Relaxed structures from a DFT study of interstitial N at the coincidence interface of Pnma NiSi(010) with Ta-terminated WC-type TaN(0001)

They can include metastable forms and reference structures, such as a clean host or a free molecule. Learned potentials proposed many of the starting structures, and made any amorphous part.

A slab (N58Ni72Si72Ta76), relaxed in r2SCAN with the first 58 atoms held:
278
Lattice="5.1101 5.5699 0 -15.3303 11.1397 0 0 0 34.4" pbc="T T F"
N -0.074 0.085 13.691
N -1.903 2.437 13.698
N 1.021 2.714 13.693
N -3.801 4.75 13.738
N -0.84 5.051 13.725
N 2.139 5.364 13.677
N 0.242 7.666 13.691
N -10.554 9.184 13.733
N -7.588 9.476 13.725
N -4.634 9.766 13.745
N -12.416 11.509 13.699
N -9.488 11.824 13.68
N -6.497 12.125 13.7
N -11.359 14.149 13.678
N -8.415 14.457 13.674
N -8.675 6.841 13.757
N -5.695 7.109 13.754
N -2.747 7.384 13.77
N -1.7 10.045 13.775
Ta 0.819 4.392 15.137
Ta 1.862 7.042 15.098
Ta -7.904 11.197 15.1
Ta -12.706 13.131 15.128
Ta -9.766 13.466 15.105
Ta -6.839 13.784 15.136
Ta -0.34 1.745 15.156
Ta -2.147 4.115 15.248
Ta 3.726 4.629 15.182
Ta -7.13 6.185 15.24
Ta -4.139 6.348 15.224
Ta -1.116 6.737 15.195
Ta -8.928 8.512 15.241
Ta -5.986 8.781 15.188
Ta -3.072 9.076 15.245
Ta -0.087 9.301 15.15
Ta -13.846 10.562 15.159
Ta -10.824 10.837 15.226
Ta -4.951 11.445 15.183
Si 2.403 5.701 17.246
Ni -6.505 12.171 17.19
Ni 1.123 1.718 17.268
Si -0.159 3.743 17.339
Ni 0.737 7.537 17.307
Si -10.601 8.76 17.346
Si -7.922 10.109 17.319
Si -12.514 11.301 17.301
Si -9.82 14.911 17.269
Ni -1.857 2.303 17.388
Si -2.525 5.937 17.367
Si -5.017 9.732 17.426
Si -2.6 10.581 17.409
Ni -8.991 12.522 17.361
Ni -11.563 13.456 17.361
Si -5.064 4.278 17.529
Ni -9.11 6.964 17.486
Ni -4.237 7.472 17.526
Ni -6.747 7.99 17.485
Ni -1.676 8.162 17.463
Ta -0.317 1.745 6.504
Ta -5.16 3.797 6.535
Ta -2.203 4.093 6.522
Ta 0.757 4.385 6.508
Ta 3.72 4.674 6.5
Ta -7.036 6.135 6.544
Ta -4.082 6.434 6.542
Ta -1.127 6.73 6.529
Ta 1.832 7.024 6.513
Ta -8.913 8.476 6.529
Ta -5.958 8.771 6.54
Ta -3.004 9.069 6.544
Ta -13.758 10.533 6.501
Ta -10.796 10.822 6.509
Ta -7.837 11.113 6.519
Ta -4.88 11.408 6.535
Ta -12.685 13.173 6.5
Ta -9.722 13.462 6.502
Ta -6.761 13.753 6.514
N -0.048 0.083 7.969
N -1.935 2.432 7.981
N 1.026 2.723 7.971
N -3.819 4.775 8.005
N -0.861 5.069 7.99
N 2.1 5.362 7.974
N -8.652 6.82 8.007
N -5.698 7.114 8.014
N -2.743 7.412 8.011
N 0.214 7.707 7.996
N -10.532 9.165 7.986
N -7.575 9.456 7.999
N -4.619 9.752 8.011
N -1.666 10.049 8.014
N -12.418 11.513 7.971
N -9.458 11.803 7.977
N -6.498 12.096 7.99
N -11.344 14.153 7.967
N -8.382 14.444 7.972
Ta -0.329 1.746 9.38
Ta -5.173 3.797 9.415
Ta -2.214 4.091 9.402
Ta 0.746 4.385 9.385
Ta 3.705 4.677 9.376
Ta -7.054 6.139 9.427
Ta -4.097 6.434 9.424
Ta -1.139 6.729 9.409
Ta 1.821 7.023 9.388
Ta -8.934 8.484 9.41
Ta -5.976 8.777 9.421
Ta -3.021 9.071 9.427
Ta -13.776 10.539 9.378
Ta -10.817 10.83 9.388
Ta -7.858 11.123 9.395
Ta -4.899 11.416 9.414
Ta -12.701 13.177 9.376
Ta -9.742 13.469 9.376
Ta -6.782 13.762 9.39
N -0.055 0.083 10.825
N -1.933 2.433 10.835
N 1.022 2.723 10.825
N 2.1 5.359 10.825
N -10.543 9.173 10.845
N -12.426 11.514 10.828
N -9.472 11.806 10.831
N -6.507 12.104 10.843
N -11.352 14.155 10.82
N -8.392 14.45 10.824
N -3.821 4.771 10.867
N -0.863 5.066 10.851
N -8.66 6.827 10.871
N -5.705 7.114 10.878
N -2.748 7.409 10.877
N 0.211 7.704 10.851
N -7.586 9.46 10.856
N -4.627 9.754 10.873
N -1.673 10.047 10.881
Ta -0.326 1.746 12.269
Ta -5.168 3.787 12.303
Ta -2.205 4.087 12.304
Ta 0.755 4.381 12.273
Ta 3.706 4.676 12.267
Ta -7.055 6.138 12.331
Ta -4.093 6.426 12.326
Ta -1.135 6.72 12.303
Ta 1.833 7.02 12.264
Ta -8.935 8.492 12.311
Ta -5.978 8.777 12.313
Ta -3.019 9.066 12.332
Ta -13.778 10.54 12.27
Ta -10.822 10.831 12.289
Ta -7.861 11.127 12.272
Ta -4.901 11.421 12.305
Ta -12.703 13.177 12.261
Ta -9.748 13.473 12.254
Ta -6.784 13.772 12.279
Si -0.547 1.058 18.811
Ni 3.726 4.477 18.804
Si 2.022 2.972 18.878
Ni -14.13 10.657 18.911
Si -7.927 13.859 18.856
Si -3.297 3.021 19.018
Ni -1.586 4.531 19.006
Ni 0.97 5.109 18.962
Si -0.663 6.733 18.996
Ni -11.557 10.015 19.029
Si -10.64 12.148 18.975
Ni -4.054 5.274 19.218
Si -5.769 6.77 19.16
Si -8.237 8.349 19.187
Si -3.155 8.528 19.223
Ni -6.537 9.996 19.184
Si -5.622 12.182 19.238
Ni -1.454 10.079 19.285
Ni -9.007 10.608 19.254
Ni -3.974 10.686 19.324
Ni 1.032 1.658 20.549
Ni -1.575 2.327 20.536
Si 2.68 5.7 20.516
Ni -11.701 13.507 20.538
Si 0.105 3.832 20.609
Si -12.581 11.315 20.61
Si -10.008 15.002 20.55
Ni 0.985 7.248 20.698
Ni -9.129 12.82 20.673
Si -4.965 3.879 20.847
Si -2.396 5.777 20.778
Ni -1.542 7.938 20.83
Si -10.065 9.376 20.772
Si -7.461 11.27 20.838
Ni -6.631 13.47 20.81
Si -7.491 5.74 20.938
Ni -9.197 7.211 20.927
Ni -4.107 7.261 20.89
Ni -6.652 7.914 20.945
Si -4.989 9.432 20.915
Si -0.585 1.071 22.203
Si 1.996 2.928 22.208
Ni 3.67 4.453 22.2
Si -3.107 2.934 22.339
Ni 1.111 5.115 22.269
Ni -14.214 10.725 22.253
Si -10.795 12.257 22.275
Si -8.256 14.123 22.344
Ni -1.431 4.451 22.351
Si -0.557 6.65 22.441
Ni -11.675 10.054 22.353
Ni -9.127 10.719 22.384
Ni -3.982 5.133 22.475
Si -8.253 8.534 22.549
Si -3.111 8.51 22.545
Si -5.713 12.196 22.521
Si -5.679 6.631 22.581
Ni -6.557 10.022 22.582
Ni -1.433 10.015 22.578
Ni -4.008 10.688 22.585
Ni 1.03 1.679 23.902
Ni -1.491 2.313 23.914
Si 2.719 5.643 23.929
Ni -11.78 13.523 23.921
Si -10.099 15.054 23.927
Si 0.184 3.835 23.96
Ni 1.1 7.215 24.021
Si -12.592 11.342 23.981
Ni -9.23 12.872 23.983
Si -2.346 5.716 24.101
Si -10.14 9.473 24.059
Si -7.585 11.336 24.146
Ni -6.693 13.529 24.102
Si -4.898 3.848 24.175
Ni -9.238 7.237 24.163
Ni -4.042 7.218 24.188
Ni -6.663 7.897 24.235
Ni -1.464 7.902 24.206
Si -7.537 5.691 24.282
Si -4.965 9.402 24.263
Si -0.632 0.996 25.507
Ni -14.195 10.747 25.534
Ni 3.628 4.392 25.608
Ni 1.178 5.012 25.624
Si -2.904 2.896 25.654
Ni -1.312 4.482 25.668
Ni -9.2 10.746 25.674
Si -10.73 12.442 25.656
Si -8.309 14.194 25.671
Si 1.941 2.76 25.759
Ni -3.902 5.079 25.773
Si -5.652 6.585 25.841
Si -0.361 6.599 25.768
Si -8.381 8.632 25.763
Ni -6.643 10.055 25.801
Ni -11.708 10.174 25.759
Si -5.788 12.228 25.781
Si -3.085 8.492 25.859
Ni -1.356 10 25.945
Ni -4.068 10.703 25.903
Ni -6.797 7.932 27.19
Ni 0.75 1.361 27.287
Ni 1.401 7.164 27.266
Ni -9.346 7.378 27.308
Ni -1.342 7.809 27.328
Si -12.547 11.603 27.346
Ni -6.863 13.531 27.308
Ni -11.607 13.757 27.332
Si 0.16 3.623 27.425
Ni -4.056 7.143 27.388
Si -4.7 3.703 27.5
Si -2.173 5.744 27.526
Si -7.602 5.939 27.529
Si -5.075 9.2 27.532
Si -10.199 9.433 27.487
Si -10.318 15.844 27.502
Si 2.341 4.833 27.629
Si -8 11.461 27.576
Ni -2.113 3.506 27.834
Ni -10.287 11.645 27.765
Si -1.478 1.382 27.881
Ni -2.953 9.456 27.939
Ni -5.852 11.225 27.853
Si -9.234 13.677 27.876
N -3.788 5.139 27.997

A slab (N58Ni72Si72Ta76), relaxed in r2SCAN with the first 58 atoms held:
278
Lattice="5.1101 5.5699 0 -15.3303 11.1397 0 0 0 34.4" pbc="T T F"
N -0.074 0.085 13.691
N -1.903 2.437 13.698
N 1.021 2.714 13.693
N -3.801 4.75 13.738
N -0.84 5.051 13.725
N 2.139 5.364 13.677
N 0.242 7.666 13.691
N -10.554 9.184 13.733
N -7.588 9.476 13.725
N -4.634 9.766 13.745
N -12.416 11.509 13.699
N -9.488 11.824 13.68
N -6.497 12.125 13.7
N -11.359 14.149 13.678
N -8.415 14.457 13.674
N -8.675 6.841 13.757
N -5.695 7.109 13.754
N -2.747 7.384 13.77
N -1.7 10.045 13.775
Ta 0.819 4.392 15.137
Ta 1.862 7.042 15.098
Ta -7.904 11.197 15.1
Ta -12.706 13.131 15.128
Ta -9.766 13.466 15.105
Ta -6.839 13.784 15.136
Ta -0.34 1.745 15.156
Ta -2.147 4.115 15.248
Ta 3.726 4.629 15.182
Ta -7.13 6.185 15.24
Ta -4.139 6.348 15.224
Ta -1.116 6.737 15.195
Ta -8.928 8.512 15.241
Ta -5.986 8.781 15.188
Ta -3.072 9.076 15.245
Ta -0.087 9.301 15.15
Ta -13.846 10.562 15.159
Ta -10.824 10.837 15.226
Ta -4.951 11.445 15.183
Si 2.403 5.701 17.246
Ni -6.505 12.171 17.19
Ni 1.123 1.718 17.268
Si -0.159 3.743 17.339
Ni 0.737 7.537 17.307
Si -10.601 8.76 17.346
Si -7.922 10.109 17.319
Si -12.514 11.301 17.301
Si -9.82 14.911 17.269
Ni -1.857 2.303 17.388
Si -2.525 5.937 17.367
Si -5.017 9.732 17.426
Si -2.6 10.581 17.409
Ni -8.991 12.522 17.361
Ni -11.563 13.456 17.361
Si -5.064 4.278 17.529
Ni -9.11 6.964 17.486
Ni -4.237 7.472 17.526
Ni -6.747 7.99 17.485
Ni -1.676 8.162 17.463
Ta -0.317 1.745 6.504
Ta -5.16 3.797 6.535
Ta -2.203 4.093 6.522
Ta 0.757 4.385 6.508
Ta 3.72 4.674 6.5
Ta -7.036 6.135 6.544
Ta -4.082 6.434 6.542
Ta -1.127 6.73 6.529
Ta 1.832 7.024 6.513
Ta -8.913 8.476 6.529
Ta -5.958 8.771 6.54
Ta -3.004 9.069 6.544
Ta -13.758 10.533 6.501
Ta -10.797 10.822 6.509
Ta -7.837 11.113 6.519
Ta -4.88 11.408 6.535
Ta -12.685 13.173 6.5
Ta -9.722 13.462 6.502
Ta -6.761 13.753 6.514
N -0.048 0.083 7.969
N -1.935 2.432 7.981
N 1.026 2.723 7.971
N -3.819 4.775 8.005
N -0.861 5.069 7.99
N 2.1 5.362 7.974
N -8.652 6.82 8.007
N -5.698 7.114 8.014
N -2.743 7.412 8.011
N 0.214 7.707 7.996
N -10.532 9.165 7.986
N -7.575 9.456 7.999
N -4.619 9.752 8.011
N -1.666 10.049 8.014
N -12.418 11.513 7.971
N -9.458 11.803 7.977
N -6.498 12.096 7.99
N -11.344 14.153 7.967
N -8.382 14.444 7.972
Ta -0.329 1.746 9.38
Ta -5.173 3.797 9.415
Ta -2.214 4.091 9.402
Ta 0.746 4.385 9.385
Ta 3.705 4.677 9.376
Ta -7.054 6.139 9.427
Ta -4.097 6.434 9.424
Ta -1.139 6.729 9.409
Ta 1.821 7.023 9.388
Ta -8.934 8.484 9.41
Ta -5.976 8.777 9.421
Ta -3.021 9.071 9.427
Ta -13.776 10.539 9.378
Ta -10.817 10.83 9.388
Ta -7.858 11.123 9.395
Ta -4.899 11.416 9.414
Ta -12.701 13.177 9.376
Ta -9.742 13.469 9.377
Ta -6.782 13.762 9.39
N -0.055 0.083 10.825
N -1.933 2.433 10.835
N 1.022 2.723 10.825
N 2.1 5.359 10.825
N -10.543 9.173 10.845
N -12.426 11.514 10.828
N -9.472 11.806 10.831
N -6.507 12.104 10.843
N -11.352 14.155 10.82
N -8.392 14.45 10.824
N -3.821 4.771 10.867
N -0.863 5.066 10.851
N -8.66 6.827 10.871
N -5.705 7.114 10.878
N -2.748 7.409 10.877
N 0.211 7.704 10.851
N -7.586 9.46 10.856
N -4.627 9.754 10.873
N -1.673 10.047 10.881
Ta -0.326 1.746 12.269
Ta -5.168 3.787 12.303
Ta -2.205 4.087 12.304
Ta 0.755 4.381 12.273
Ta 3.706 4.676 12.267
Ta -7.055 6.138 12.331
Ta -4.093 6.426 12.326
Ta -1.135 6.72 12.303
Ta 1.833 7.02 12.264
Ta -8.935 8.492 12.311
Ta -5.978 8.777 12.313
Ta -3.019 9.065 12.332
Ta -13.778 10.54 12.27
Ta -10.822 10.831 12.289
Ta -7.861 11.127 12.272
Ta -4.901 11.421 12.305
Ta -12.703 13.176 12.261
Ta -9.748 13.473 12.254
Ta -6.784 13.772 12.279
Si -0.547 1.053 18.803
Ni 3.728 4.473 18.806
Si 2.018 2.976 18.874
Ni -14.129 10.655 18.908
Si -7.93 13.857 18.865
Si -3.302 3.03 19.012
Ni -1.588 4.534 19.008
Ni 0.966 5.111 18.956
Si -0.667 6.735 18.994
Ni -11.556 10.01 19.029
Si -10.638 12.142 18.972
Ni -4.056 5.282 19.213
Si -5.768 6.779 19.166
Si -8.229 8.351 19.188
Si -3.159 8.531 19.224
Ni -6.532 10.001 19.181
Si -5.617 12.188 19.242
Ni -1.454 10.084 19.288
Ni -9.001 10.61 19.261
Ni -3.971 10.689 19.324
Ni 1.029 1.655 20.54
Ni -1.58 2.326 20.517
Si 2.676 5.705 20.507
Ni -11.704 13.504 20.526
Si -10.007 14.999 20.546
Si 0.105 3.825 20.599
Si -12.583 11.311 20.607
Ni 0.981 7.252 20.683
Ni -9.13 12.817 20.677
Si -2.41 5.78 20.778
Ni -1.545 7.945 20.826
Si -10.062 9.374 20.773
Si -7.452 11.268 20.843
Ni -6.627 13.468 20.823
Si -4.967 3.891 20.851
Si -7.482 5.746 20.943
Ni -9.183 7.215 20.927
Ni -4.11 7.266 20.903
Si -4.983 9.445 20.924
Ni -6.645 7.922 20.954
Si -0.583 1.071 22.19
Si 1.992 2.92 22.2
Ni 3.665 4.453 22.179
Si -3.113 2.929 22.325
Ni -1.435 4.441 22.33
Ni 1.107 5.113 22.254
Ni -14.217 10.724 22.253
Si -10.812 12.249 22.267
Si -8.272 14.124 22.344
Si -0.565 6.635 22.412
Ni -11.68 10.055 22.351
Ni -9.125 10.721 22.374
Ni -3.987 5.134 22.502
Si -3.111 8.52 22.547
Si -5.685 12.188 22.516
Si -5.675 6.648 22.603
Si -8.236 8.534 22.563
Ni -6.546 10.027 22.597
Ni -1.428 10.03 22.586
Ni -3.988 10.693 22.606
Ni 1.034 1.673 23.911
Ni -1.493 2.312 23.897
Si 0.187 3.822 23.933
Si 2.707 5.66 23.897
Ni -11.8 13.521 23.906
Si -10.107 15.042 23.921
Ni 1.073 7.202 24.002
Si -10.126 9.493 24.05
Si -12.597 11.339 23.996
Ni -9.27 12.857 23.98
Ni -6.676 13.545 24.031
Si -2.345 5.711 24.094
Si -7.593 11.366 24.139
Si -4.885 3.847 24.196
Ni -4.03 7.229 24.21
Ni -9.219 7.259 24.187
Ni -1.459 7.901 24.156
Si -7.51 5.708 24.313
Ni -6.637 7.903 24.285
Si -4.967 9.435 24.294
Si -0.591 1.005 25.491
Ni 3.608 4.418 25.526
Ni -14.192 10.699 25.545
Si -2.923 2.832 25.619
Ni -1.315 4.439 25.628
Ni 1.15 4.997 25.582
Si -8.288 14.132 25.607
Ni -11.697 10.145 25.709
Ni -9.222 10.8 25.683
Si -10.859 12.404 25.679
Si 2.022 2.734 25.81
Si -0.406 6.584 25.781
Si -3.032 8.578 25.794
Si -8.372 8.694 25.759
Ni -6.65 10.126 25.808
Si -5.813 12.314 25.785
Ni -3.875 5.033 25.899
Si -5.591 6.556 25.906
Ni -1.292 9.995 25.949
Ni -4.081 10.777 25.918
Ni -6.756 7.98 27.139
Ni 1.42 7.023 27.236
Ni 0.85 1.337 27.301
Ni -3.973 7.267 27.298
Ni -9.333 7.433 27.296
Ni -1.382 7.809 27.343
Ni -6.842 13.662 27.333
Si 0.078 3.562 27.359
Si -2.242 5.779 27.447
Ni -11.488 13.961 27.391
Si -10.479 15.997 27.443
Si -4.696 3.526 27.493
Si -7.578 5.996 27.494
Si -10.137 9.518 27.528
Si -8.063 11.608 27.528
Si 2.293 4.786 27.573
Si -5.097 9.305 27.569
Ni -2.371 3.575 27.722
Si -1.459 1.476 27.789
Si -12.633 10.763 27.802
Ni -10.373 11.71 27.79
Ni -2.957 9.514 27.882
Ni -5.908 11.324 27.851
Si -9.219 13.794 28.028
N -7.961 14.837 28.589

A slab (N58Ni72Si72Ta76), relaxed in r2SCAN with the first 58 atoms held:
278
Lattice="5.1101 5.5699 0 -15.3303 11.1397 0 0 0 34.4" pbc="T T F"
N -0.074 0.085 13.691
N -1.903 2.437 13.698
N 1.021 2.714 13.693
N -3.801 4.75 13.738
N -0.84 5.051 13.725
N 2.139 5.364 13.677
N 0.242 7.666 13.691
N -10.554 9.184 13.733
N -7.588 9.476 13.725
N -4.634 9.766 13.745
N -12.416 11.509 13.699
N -9.488 11.824 13.68
N -6.497 12.125 13.7
N -11.359 14.149 13.678
N -8.415 14.457 13.674
N -8.675 6.841 13.757
N -5.695 7.109 13.754
N -2.747 7.384 13.77
N -1.7 10.045 13.775
Ta 0.819 4.392 15.137
Ta 1.862 7.042 15.098
Ta -7.904 11.197 15.1
Ta -12.706 13.131 15.128
Ta -9.766 13.466 15.105
Ta -6.839 13.784 15.136
Ta -0.34 1.745 15.156
Ta -2.147 4.115 15.248
Ta 3.726 4.629 15.182
Ta -7.13 6.185 15.24
Ta -4.139 6.348 15.224
Ta -1.116 6.737 15.195
Ta -8.928 8.512 15.241
Ta -5.986 8.781 15.188
Ta -3.072 9.076 15.245
Ta -0.087 9.301 15.15
Ta -13.846 10.562 15.159
Ta -10.824 10.837 15.226
Ta -4.951 11.445 15.183
Si 2.403 5.701 17.246
Ni -6.505 12.171 17.19
Ni 1.123 1.718 17.268
Si -0.159 3.743 17.339
Ni 0.737 7.537 17.307
Si -10.601 8.76 17.346
Si -7.922 10.109 17.319
Si -12.514 11.301 17.301
Si -9.82 14.911 17.269
Ni -1.857 2.303 17.388
Si -2.525 5.937 17.367
Si -5.017 9.732 17.426
Si -2.6 10.581 17.409
Ni -8.991 12.522 17.361
Ni -11.563 13.456 17.361
Si -5.064 4.278 17.529
Ni -9.11 6.964 17.486
Ni -4.237 7.472 17.526
Ni -6.747 7.99 17.485
Ni -1.676 8.162 17.463
Ta -0.317 1.745 6.504
Ta -5.16 3.797 6.535
Ta -2.203 4.093 6.522
Ta 0.757 4.385 6.508
Ta 3.72 4.674 6.5
Ta -7.036 6.136 6.544
Ta -4.082 6.434 6.542
Ta -1.127 6.73 6.529
Ta 1.832 7.024 6.513
Ta -8.913 8.476 6.529
Ta -5.958 8.771 6.54
Ta -3.004 9.069 6.544
Ta -13.758 10.533 6.501
Ta -10.797 10.822 6.509
Ta -7.837 11.114 6.519
Ta -4.88 11.408 6.534
Ta -12.685 13.173 6.5
Ta -9.722 13.462 6.502
Ta -6.761 13.753 6.514
N -0.048 0.083 7.969
N -1.935 2.432 7.981
N 1.026 2.723 7.971
N -3.819 4.775 8.005
N -0.861 5.069 7.99
N 2.1 5.362 7.974
N -8.652 6.82 8.007
N -5.698 7.114 8.014
N -2.743 7.412 8.011
N 0.214 7.707 7.996
N -10.532 9.165 7.986
N -7.575 9.456 7.999
N -4.619 9.752 8.011
N -1.666 10.049 8.014
N -12.418 11.513 7.971
N -9.458 11.803 7.977
N -6.498 12.096 7.99
N -11.344 14.153 7.967
N -8.382 14.444 7.972
Ta -0.329 1.746 9.38
Ta -5.173 3.797 9.415
Ta -2.214 4.091 9.402
Ta 0.746 4.385 9.385
Ta 3.705 4.677 9.376
Ta -7.054 6.139 9.427
Ta -4.097 6.434 9.424
Ta -1.139 6.729 9.409
Ta 1.821 7.023 9.388
Ta -8.934 8.484 9.41
Ta -5.976 8.777 9.42
Ta -3.021 9.071 9.427
Ta -13.776 10.539 9.378
Ta -10.817 10.83 9.387
Ta -7.858 11.123 9.395
Ta -4.899 11.416 9.414
Ta -12.701 13.177 9.376
Ta -9.742 13.469 9.376
Ta -6.782 13.762 9.39
N -0.055 0.083 10.825
N -1.933 2.433 10.835
N 1.021 2.723 10.825
N 2.099 5.359 10.825
N -10.544 9.173 10.845
N -12.426 11.514 10.828
N -9.472 11.806 10.831
N -6.507 12.104 10.843
N -11.352 14.155 10.82
N -8.392 14.45 10.824
N -3.821 4.771 10.867
N -0.863 5.066 10.851
N -8.66 6.827 10.871
N -5.705 7.114 10.878
N -2.748 7.409 10.877
N 0.211 7.704 10.851
N -7.586 9.46 10.856
N -4.627 9.754 10.873
N -1.673 10.048 10.881
Ta -0.326 1.746 12.269
Ta -5.168 3.787 12.303
Ta -2.205 4.087 12.304
Ta 0.755 4.381 12.273
Ta 3.706 4.676 12.267
Ta -7.055 6.138 12.331
Ta -4.094 6.426 12.326
Ta -1.135 6.72 12.303
Ta 1.833 7.02 12.264
Ta -8.935 8.492 12.311
Ta -5.978 8.777 12.313
Ta -3.019 9.066 12.332
Ta -13.778 10.54 12.27
Ta -10.822 10.831 12.289
Ta -7.861 11.127 12.272
Ta -4.901 11.421 12.305
Ta -12.703 13.176 12.261
Ta -9.748 13.473 12.253
Ta -6.784 13.772 12.279
Si -0.548 1.06 18.817
Ni 3.722 4.477 18.808
Si 2.017 2.969 18.884
Ni -14.133 10.66 18.914
Si -7.942 13.871 18.861
Si -3.295 3.014 19.021
Ni -1.582 4.524 19.007
Ni 0.972 5.101 18.965
Si -0.66 6.724 18.992
Ni -11.561 10.019 19.028
Si -10.644 12.154 18.979
Ni -4.045 5.266 19.214
Si -5.761 6.758 19.151
Si -8.236 8.359 19.184
Si -3.15 8.528 19.218
Ni -6.535 10.005 19.181
Si -5.615 12.19 19.238
Ni -1.447 10.072 19.283
Ni -9.006 10.619 19.255
Ni -3.97 10.688 19.32
Ni -1.575 2.32 20.541
Si 2.677 5.691 20.531
Ni -11.708 13.514 20.544
Ni 1.028 1.661 20.566
Si 0.1 3.834 20.623
Si -12.584 11.32 20.616
Si -10.018 15.015 20.56
Ni 0.985 7.235 20.698
Ni -9.135 12.834 20.675
Si -4.95 3.869 20.848
Si -2.394 5.76 20.786
Ni -1.534 7.928 20.82
Si -10.07 9.385 20.765
Si -7.46 11.29 20.828
Ni -6.632 13.483 20.805
Si -7.48 5.744 20.925
Ni -9.186 7.22 20.921
Ni -4.094 7.25 20.878
Ni -6.64 7.916 20.924
Si -4.975 9.427 20.905
Si -0.593 1.074 22.222
Si 1.996 2.922 22.233
Ni 3.665 4.455 22.224
Ni 1.101 5.108 22.294
Ni -14.219 10.734 22.27
Si -10.804 12.274 22.282
Si -8.26 14.139 22.342
Si -3.112 2.906 22.354
Ni -1.437 4.439 22.368
Si -0.569 6.642 22.446
Ni -11.672 10.066 22.359
Ni -9.131 10.738 22.362
Ni -3.976 5.107 22.504
Si -3.1 8.499 22.53
Si -8.234 8.561 22.516
Si -5.702 12.202 22.502
Si -5.655 6.622 22.551
Ni -6.544 10.033 22.559
Ni -1.416 10.005 22.55
Ni -3.987 10.687 22.563
Ni 1.024 1.678 23.933
Ni -1.501 2.307 23.938
Si 0.177 3.835 23.991
Si 2.697 5.634 23.96
Ni 1.065 7.199 24.047
Si -12.594 11.352 23.985
Ni -9.234 12.885 23.982
Ni -11.776 13.523 23.955
Si -10.097 15.059 23.955
Si -2.359 5.71 24.125
Ni -9.205 7.255 24.091
Si -10.114 9.48 24.053
Si -7.605 11.366 24.091
Ni -6.688 13.548 24.079
Si -4.93 3.854 24.217
Si -7.457 5.72 24.232
Ni -4.047 7.208 24.181
Ni -6.618 7.892 24.198
Ni -1.484 7.896 24.2
Si -4.929 9.39 24.214
Si -0.633 0.978 25.531
Si -2.946 2.876 25.633
Ni 3.617 4.383 25.64
Ni -6.631 10.077 25.613
Ni -14.177 10.739 25.561
Ni -1.331 4.468 25.678
Ni 1.144 5.02 25.66
Si -8.322 8.601 25.698
Ni -11.69 10.161 25.731
Ni -9.16 10.715 25.701
Ni -3.962 10.769 25.726
Si -5.739 12.2 25.691
Si -10.695 12.415 25.679
Si -8.28 14.171 25.694
Si 1.936 2.758 25.806
Si -3.134 8.558 25.832
Ni -3.945 5.07 25.905
Si -5.646 6.633 25.928
Si -0.44 6.62 25.862
Ni -1.375 10.034 25.977
Ni 1.443 7.047 27.249
Ni -9.336 7.401 27.228
Ni 0.737 1.339 27.319
Ni -6.779 8.023 27.308
Si -12.51 11.603 27.343
Ni -6.843 13.373 27.307
Si 0.075 3.62 27.441
Ni -4.117 7.318 27.428
Ni -1.522 7.893 27.354
Ni -11.551 13.729 27.353
Si -4.757 3.524 27.455
Si -2.354 5.841 27.467
Si -7.621 5.993 27.464
Si -10.266 9.387 27.465
Si -10.273 15.788 27.512
Si -7.818 11.114 27.614
Ni -2.429 3.622 27.739
Si 2.332 4.812 27.654
Ni -5.522 11.109 27.694
Ni -10.212 11.587 27.793
Si -1.479 1.509 27.865
Ni -3.294 9.59 27.867
Si -9.156 13.588 27.892
N -6.835 9.805 28.351
Si -5.269 9.041 28.655
